Relaxed structures from a DFT study of one Ir atom on free-standing monolayer 1H-WSe2 with two neighbouring Se vacancies in the upper face

They can include metastable forms and reference structures, such as a clean host or a free molecule. Learned potentials proposed many of the starting structures, and made any amorphous part.

A slab (IrSe52W27, net moment 1 μB), relaxed in r2SCAN+rVV10:
80
Lattice="14.8463 8.5715 0 -14.8463 8.5715 0 0 0 17" pbc="T T F"
Ir 0.958 0.556 5.815
Se -0.816 1.391 7.497
Se 0.795 15.745 7.497
Se 2.404 1.39 7.729
Se 12.396 7.159 7.689
Se -5.786 4.29 7.822
Se -2.498 4.272 7.763
Se 0.827 4.254 7.758
Se -0.833 7.15 7.811
Se 2.476 7.122 7.839
Se 9.089 7.149 7.835
Se -10.751 7.164 7.759
Se -7.443 7.159 7.84
Se -4.139 7.154 7.836
Se -2.48 10.012 7.837
Se 0.82 9.99 7.822
Se 4.124 9.985 7.836
Se 7.428 9.992 7.837
Se 10.736 10.024 7.77
Se 2.449 12.846 7.763
Se 5.774 12.85 7.811
Se -4.112 12.871 7.835
Se -0.799 12.861 7.77
Se 4.121 4.258 7.853
Se 7.422 4.287 7.868
Se 5.777 7.128 7.864
Se -9.1 10.015 7.853
Se -5.786 10.014 7.864
W 14.121 8.155 9.213
W 0.665 2.265 9.329
W -12.555 8.018 9.33
W -2.352 2.322 9.351
W -0.83 5.197 9.427
W 10.816 8.127 9.431
W 4.084 13.829 9.427
W -2.402 13.878 9.431
W 0.834 13.948 9.351
W 4.054 2.343 9.505
W -7.439 5.241 9.488
W -4.123 5.223 9.475
W 2.45 5.191 9.485
W 5.761 5.223 9.529
W 9.098 5.254 9.51
W -9.128 8.101 9.485
W -5.787 8.096 9.513
W -2.475 8.096 9.494
W 0.818 8.084 9.488
W 4.116 8.086 9.513
W 7.445 8.098 9.511
W -7.445 10.953 9.529
W -4.112 10.973 9.511
W -0.811 10.977 9.479
W 2.46 10.964 9.475
W 5.772 10.955 9.494
W 9.099 10.955 9.479
Se 12.631 7.295 11.032
Se 2.195 1.27 11.057
Se 0.749 4.134 11.07
Se -2.424 4.181 11.076
Se -5.77 4.283 11.147
Se -0.828 7.09 11.13
Se -10.894 7.157 11.07
Se 9.167 7.184 11.14
Se 0.822 10.008 11.147
Se 10.87 10.012 11.082
Se -4.043 12.921 11.14
Se 5.724 12.884 11.131
Se -0.742 12.982 11.082
Se 2.407 12.957 11.076
Se 4.073 4.239 11.174
Se 7.437 4.296 11.185
Se -7.472 7.144 11.157
Se -4.118 7.122 11.158
Se 2.449 7.104 11.157
Se 5.78 7.144 11.18
Se -9.141 9.982 11.174
Se -5.771 10.008 11.18
Se -2.452 10.019 11.159
Se 4.107 10.019 11.158
Se 7.449 10.013 11.159

A slab (IrSe52W27, net moment 3 μB), relaxed in r2SCAN+rVV10:
80
Lattice="14.8463 8.5715 0 -14.8463 8.5715 0 0 0 17" pbc="T T F"
Se -0.874 1.658 6.566
Se -2.545 4.491 6.82
Se -10.532 7.056 6.813
Se 2.443 1.476 6.855
Se 0.834 4.343 6.917
Se 12.23 7.081 6.916
Se 2.534 12.78 6.928
Se 0.892 15.665 6.908
Se -5.784 4.301 6.987
Se 8.966 7.105 7.028
Se -7.363 7.167 7.002
Se -4.143 7.235 7.026
Se -0.829 7.228 7.001
Se 4.135 9.944 7.047
Se 0.832 10.005 7.044
Se 7.406 9.96 7.038
Se 10.654 10.012 6.974
Se -0.829 12.843 6.988
Se 5.824 12.798 6.998
Se 4.113 4.242 7.081
Se 7.388 4.287 7.109
Se 2.473 7.127 7.057
Se 5.739 7.103 7.106
Se -9.098 10.032 7.051
Se -2.491 10.05 7.058
Se -5.795 10.056 7.081
Se -4.148 12.878 7.084
Ir 13.184 8.811 8.332
W 0.617 2.356 8.428
W -2.431 2.644 8.44
W -12.189 8.057 8.384
W -4.13 5.287 8.641
W -0.866 5.256 8.584
W -9.048 8.078 8.637
W 0.898 13.783 8.567
W 4.148 13.797 8.589
W 2.426 5.188 8.693
W -7.403 5.254 8.661
W 10.616 8.023 8.658
W -5.781 8.132 8.716
W -2.478 8.134 8.7
W 0.821 8.097 8.702
W 4.095 8.072 8.748
W 7.406 8.083 8.748
W -10.851 10.862 8.678
W 2.503 10.945 8.685
W 5.779 10.919 8.701
W -4.13 10.986 8.747
W -0.811 10.983 8.703
W 9.054 10.979 8.662
W -2.418 13.841 8.677
W 5.73 5.203 8.776
W 9.047 5.263 8.759
W -7.463 10.956 8.756
W 0.29 16.282 9.218
Se 1.952 1.126 10.249
Se 0.688 4.128 10.232
Se -10.767 7.132 10.226
Se 10.847 10.069 10.196
Se -5.761 4.306 10.326
Se -2.46 4.304 10.282
Se -7.438 7.143 10.348
Se -0.834 7.114 10.328
Se 12.53 7.289 10.285
Se -0.734 12.946 10.333
Se 2.494 12.929 10.297
Se 5.769 12.874 10.305
Se 4.017 4.177 10.381
Se 7.397 4.275 10.434
Se 2.423 7.086 10.384
Se 5.738 7.129 10.422
Se -4.123 7.158 10.355
Se 9.059 7.165 10.432
Se -9.175 9.944 10.354
Se -5.788 10.018 10.41
Se -2.453 10.03 10.386
Se 0.841 10.016 10.361
Se 4.12 10.005 10.387
Se 7.449 10.023 10.378
Se -4.071 12.921 10.385

A slab (IrSe52W27, net moment 3 μB), relaxed in r2SCAN+rVV10:
80
Lattice="14.8463 8.5715 0 -14.8463 8.5715 0 0 0 17" pbc="T T F"
Se 0.938 15.622 6.576
Se -0.843 1.389 6.883
Se -2.488 4.399 6.881
Se -10.695 7.167 6.925
Se -0.81 12.833 6.929
Se 2.501 12.798 6.905
Se 2.439 1.42 6.973
Se 0.823 4.248 7.015
Se -5.78 4.29 7.007
Se -7.425 7.171 7.009
Se -4.14 7.204 7.008
Se -0.811 7.168 7.012
Se 12.392 7.167 6.979
Se -9.09 10.032 7.046
Se -2.479 10.023 7.015
Se 0.84 9.978 7.002
Se 4.148 9.96 7.031
Se 10.713 9.992 7.027
Se 5.799 12.834 6.983
Se -4.114 12.885 7.048
Se 4.118 4.268 7.082
Se 7.43 4.311 7.094
Se 2.491 7.111 7.054
Se 5.797 7.128 7.096
Se 9.115 7.165 7.104
Se -5.788 10.043 7.05
Se 7.441 9.983 7.058
W -0.512 16.448 8.418
W -12.504 7.971 8.485
W 0.872 13.908 8.466
W 0.714 2.296 8.636
W -2.49 2.536 8.558
W -0.849 5.232 8.643
W -4.123 5.281 8.643
W -2.38 13.847 8.636
W 4.107 13.818 8.583
W 2.441 5.201 8.719
W -7.433 5.256 8.662
W -9.098 8.104 8.665
W -5.788 8.123 8.692
W -2.47 8.121 8.677
W 0.836 8.095 8.689
W 4.125 8.084 8.73
W -10.781 10.903 8.707
W -7.439 10.963 8.732
W -4.106 10.976 8.704
W -0.795 10.968 8.653
W 2.481 10.953 8.652
W 5.777 10.956 8.691
W 9.09 10.976 8.7
W 5.764 5.225 8.759
W 9.107 5.258 8.751
W 7.45 8.103 8.757
W 10.788 8.111 8.763
Ir -1.296 0.946 9.947
Se -10.864 7.135 10.237
Se -0.69 12.96 10.247
Se 2.429 12.957 10.234
Se 0.737 4.173 10.325
Se -5.771 4.333 10.328
Se -2.478 4.328 10.313
Se -0.826 7.134 10.33
Se -7.458 7.151 10.34
Se -4.125 7.166 10.338
Se -12.574 9.808 10.263
Se -2.435 10.03 10.346
Se 0.839 10.021 10.335
Se 5.732 12.897 10.307
Se 4.07 4.228 10.391
Se 2.452 7.119 10.378
Se 5.773 7.146 10.412
Se 9.125 7.16 10.424
Se -9.123 9.972 10.371
Se -5.764 10.015 10.374
Se 4.112 10.029 10.358
Se 7.437 10.041 10.381
Se 10.799 10.066 10.387
Se -7.408 12.857 10.411
Se -4.021 12.897 10.353
Se -2.245 15.737 10.4

A slab (IrSe52W27, net moment 3 μB), relaxed in r2SCAN+rVV10:
80
Lattice="14.8463 8.5715 0 -14.8463 8.5715 0 0 0 17" pbc="T T F"
Ir -0.932 16.591 6.123
Se -0.806 1.631 7.03
Se 1.023 15.605 7.02
Se -2.722 15.554 7.193
Se -2.497 4.285 7.43
Se 0.87 4.284 7.432
Se -10.694 7.166 7.434
Se -12.349 10.004 7.376
Se 10.726 10.012 7.393
Se -0.803 12.831 7.391
Se 2.472 12.817 7.429
Se -5.778 4.282 7.497
Se 4.138 4.262 7.54
Se -7.419 7.144 7.528
Se -4.13 7.145 7.524
Se -0.821 7.149 7.488
Se 2.489 7.127 7.528
Se 9.025 7.126 7.496
Se -9.076 10.005 7.54
Se -2.48 9.99 7.516
Se 0.831 9.977 7.497
Se 4.135 9.974 7.523
Se 7.424 9.98 7.516
Se -4.153 12.803 7.496
Se 5.791 12.839 7.488
Se 5.767 7.118 7.556
Se -5.788 9.987 7.556
Se -7.436 12.837 7.553
W -0.705 16.71 8.711
W 0.718 2.247 8.95
W -12.54 8.058 8.948
W -2.335 2.276 8.96
W 10.789 8.114 9.043
W -2.415 13.835 9.042
W 0.807 13.963 8.957
W -0.812 5.192 9.094
W 9.115 10.938 9.138
W -0.805 10.976 9.137
W 4.1 13.824 9.093
W -7.427 5.226 9.173
W -4.113 5.209 9.152
W 2.469 5.199 9.173
W 5.767 5.213 9.224
W -9.099 8.091 9.172
W -5.775 8.077 9.209
W -2.462 8.081 9.179
W 0.824 8.079 9.173
W 4.12 8.084 9.209
W 7.434 8.088 9.197
W -10.785 10.904 9.17
W -7.437 10.94 9.224
W -4.115 10.945 9.197
W 2.466 10.955 9.151
W 5.779 10.951 9.178
W -5.756 13.806 9.177
Se -2.158 15.881 10.553
Se -2.4 4.136 10.719
Se 0.761 4.105 10.723
Se -10.904 7.161 10.719
Se -12.655 9.826 10.706
Se 10.905 9.975 10.712
Se -0.745 13.008 10.712
Se 2.391 12.977 10.715
Se -5.751 4.255 10.822
Se -4.099 7.1 10.846
Se -0.817 7.071 10.812
Se 9.183 7.174 10.797
Se -2.434 10.014 10.836
Se 0.821 10.016 10.822
Se 4.112 10.024 10.846
Se 7.467 10.009 10.835
Se -4.032 12.916 10.797
Se 5.725 12.881 10.811
Se 4.077 4.225 10.86
Se -7.459 7.123 10.852
Se 2.452 7.104 10.852
Se 5.783 7.137 10.876
Se -9.139 9.97 10.86
Se -5.764 9.991 10.876
Se -7.398 12.859 10.876

A slab (IrSe52W27, net moment 3 μB), relaxed in r2SCAN+rVV10:
80
Lattice="14.8463 8.5715 0 -14.8463 8.5715 0 0 0 17" pbc="T T F"
Se 0.983 15.62 6.582
Se 2.702 12.706 6.705
Se 12.199 7.094 6.848
Se -2.498 4.369 6.944
Se 0.825 4.394 6.908
Se -10.661 7.172 6.894
Se -12.381 9.975 6.932
Se -4.281 12.799 6.944
Se 5.883 12.841 6.934
Se -0.858 12.945 6.937
Se -0.855 1.436 7.035
Se -5.743 4.33 6.995
Se 4.088 4.277 7.035
Se 5.754 7.116 7.03
Se 9.003 7.125 7.007
Se -7.416 7.183 7.012
Se -4.136 7.207 7.034
Se -0.851 7.207 7.019
Se 2.463 7.175 7.007
Se 4.175 9.94 6.969
Se -9.107 10.029 7.034
Se 0.799 10.034 6.97
Se 7.439 9.99 6.991
Se 10.693 10.031 6.951
Se -2.493 10.065 7.029
Se 7.354 4.276 7.057
Se -5.818 10.011 7.065
W 1.222 13.747 8.341
W -0.7 15.382 8.405
W 0.812 2.478 8.519
W -12.449 7.932 8.472
W 4.179 13.796 8.525
W -2.506 2.467 8.58
W -0.834 5.253 8.638
W 10.657 8.141 8.624
W 2.519 10.96 8.58
W 5.792 10.956 8.632
W 9.076 10.989 8.648
W -0.81 11.062 8.625
W -2.758 13.81 8.605
W 4.044 2.351 8.677
W 5.718 5.231 8.716
W 9.024 5.231 8.702
W -7.401 5.26 8.652
W -4.111 5.282 8.674
W 2.436 5.266 8.668
W -9.11 8.103 8.659
W -5.796 8.11 8.714
W 4.119 8.092 8.68
W 7.401 8.099 8.683
W -2.489 8.163 8.696
W 0.821 8.152 8.663
W -7.478 10.954 8.727
W -4.158 10.993 8.71
Ir -0.724 0.533 9.244
Se -0.684 13.244 10.077
Se -10.856 7.096 10.227
Se -12.606 9.817 10.225
Se 2.555 12.895 10.233
Se 0.772 4.245 10.298
Se -5.763 4.314 10.329
Se -2.436 4.268 10.32
Se -7.475 7.145 10.346
Se -0.824 7.17 10.319
Se 2.442 7.171 10.343
Se 9.063 7.175 10.338
Se 12.414 7.333 10.297
Se 4.126 10.027 10.3
Se 7.428 10.032 10.321
Se 10.758 10.044 10.288
Se -2.427 10.11 10.34
Se 0.835 10.106 10.288
Se 5.773 12.879 10.273
Se 4.036 4.257 10.356
Se 7.366 4.293 10.385
Se -4.118 7.175 10.366
Se 5.75 7.153 10.365
Se -9.167 9.98 10.361
Se -5.802 10.01 10.381
Se -4.188 12.877 10.418

A slab (IrSe52W27, net moment 3 μB), relaxed in r2SCAN+rVV10:
80
Lattice="14.8463 8.5715 0 -14.8463 8.5715 0 0 0 17" pbc="T T F"
Se 11.973 6.921 6.561
Se -0.768 1.414 6.989
Se 7.338 4.247 7.038
Se -5.765 4.279 7.05
Se -2.47 4.279 7.008
Se 0.826 4.347 6.962
Se -10.677 7.129 6.962
Se 8.916 7.11 6.975
Se -2.49 9.994 7.027
Se 0.816 10.025 7.049
Se 7.403 10.004 7.028
Se 10.749 10.026 6.966
Se -4.241 12.751 6.973
Se -0.799 12.88 6.964
Se 2.461 12.88 7.007
Se 0.837 15.782 6.981
Se 2.491 1.448 7.064
Se 4.092 4.273 7.081
Se -7.42 7.126 7.063
Se -4.126 7.125 7.065
Se 5.704 7.141 7.057
Se -0.836 7.161 7.057
Se 2.454 7.169 7.063
Se -9.108 9.994 7.081
Se -5.82 9.955 7.057
Se 4.1 10.022 7.066
Se 5.775 12.853 7.057
Ir 13.586 7.844 8.18
W 10.697 8.017 8.516
W -2.566 13.837 8.515
W -2.355 2.378 8.614
W 0.87 13.932 8.612
W 0.805 2.501 8.688
W -7.416 5.225 8.722
W -4.096 5.202 8.716
W -0.819 5.217 8.691
W 5.738 5.239 8.732
W 9.008 5.209 8.652
W 2.435 5.254 8.722
W -12.289 8.032 8.686
W -9.087 8.068 8.722
W -5.78 8.068 8.735
W -2.486 8.11 8.719
W 0.809 8.123 8.722
W 4.089 8.118 8.735
W 7.37 8.103 8.695
W -7.45 10.936 8.732
W -4.153 10.917 8.694
W 9.09 10.923 8.674
W -0.85 10.995 8.673
W 2.448 11.009 8.716
W 5.772 10.95 8.719
W 4.1 13.841 8.691
W 4.098 2.375 8.75
W 0.267 0.166 9.699
Se 12.374 7.151 10.173
Se 10.853 9.925 10.233
Se -0.834 13.02 10.232
Se 9.081 7.144 10.281
Se -4.128 12.876 10.281
Se 2.399 1.395 10.439
Se -5.751 4.237 10.368
Se -2.41 4.191 10.358
Se 0.784 4.3 10.408
Se 4.087 4.296 10.403
Se 7.408 4.287 10.38
Se -10.74 7.116 10.407
Se -7.429 7.119 10.397
Se -4.11 7.113 10.387
Se -0.841 7.138 10.368
Se 2.442 7.165 10.397
Se 5.749 7.157 10.39
Se -9.091 9.977 10.403
Se -5.783 9.986 10.389
Se -2.475 10.039 10.368
Se 4.097 10.043 10.387
Se 7.448 9.995 10.369
Se 0.786 10.059 10.368
Se 5.752 12.861 10.368
Se 2.412 12.977 10.355
